Relaxed structures: Fm-3m TiN(100) on Im-3m Fe(100)

1 cell of TiN(100) on 1 of Fe(100), with [01-1] along [001]; the film is strained by −4.6% and −4.6% in the plane and +1.7% along its normal. The learned potential PET-MAD placed the film on the substrate, for up to three pairs of terminations. DFT then relaxed up to 6 Å on each side of the interface, with the rest of the substrate held and the rest of the film rigid, and the same atoms of each slab alone.

The interface (9 Fe, 6 N and 6 Ti atoms), relaxed in r2SCAN+rVV10:
21
Lattice="2.855 0 0 0 2.855 0 0 0 38.4" pbc="T T F"
Fe 0 0 7.13
Fe 1.427 1.427 8.558
Fe 0 0 9.985
Fe 1.427 1.427 11.413
Fe 0 0 12.84
Fe 1.428 1.427 14.259
Fe 0 0 15.699
Fe 1.428 1.428 17.129
Fe 0 0 18.488
Ti 1.427 1.427 20.254
N 0 2.854 20.499
N 1.427 1.427 22.543
Ti 0 2.854 22.596
Ti 1.428 1.427 24.739
N 0 2.854 24.754
Ti 0 0 26.911
N 1.428 1.426 26.883
Ti 1.425 1.426 29.024
N 2.854 2.853 29.043
Ti 2.854 2.853 31.068
N 1.427 1.427 31.305

The strained slab of Fm-3m TiN(100) alone (6 N and 6 Ti atoms), relaxed in r2SCAN+rVV10:
12
Lattice="2.855 0 0 0 2.855 0 0 0 24" pbc="T T F"
N 0.001 0.001 6.539
Ti 1.429 1.429 6.76
N 1.429 1.429 8.747
Ti 0.001 0.001 8.854
Ti 1.429 1.429 10.881
N 0.001 0.001 10.976
Ti 0.001 0.002 13.091
N 1.429 1.428 13.062
N 0 0 15.222
Ti 1.426 1.427 15.204
Ti 0 0 17.247
N 1.428 1.429 17.484
